Relaxed structures from a DFT study of gaseous GeOI2; name: diiodooxogermanium

They can include metastable forms and fragments. An ion may have rearranged or come apart. Learned potentials proposed many of the starting structures.

The neutral form of GeOI2 (1 Ge, 2 I and 1 O atoms, singlet), relaxed in ωB97X-D3(BJ):
4
pbc="F F F"
Ge -0.064 -0.02 -0.288
O -0.408 -0.139 -1.872
I 1.649 1.44 0.671
I -1.178 -1.28 1.489

The cation of GeOI2 (1 Ge, 2 I and 1 O atoms, charge +1, doublet), relaxed in ωB97X-D3(BJ):
4
pbc="F F F"
Ge 0.039 0.044 0.004
O 1.195 1.343 0.126
I 0.362 -1.719 1.562
I -1.596 0.332 -1.693

The anion of GeOI2 (1 Ge, 2 I and 1 O atoms, charge -1, doublet), relaxed in ωB97X-D3(BJ):
4
pbc="F F F"
Ge 0.253 -0.386 -0.44
O -0.596 0.068 -1.797
I 1.613 1.574 0.698
I -1.269 -1.256 1.539
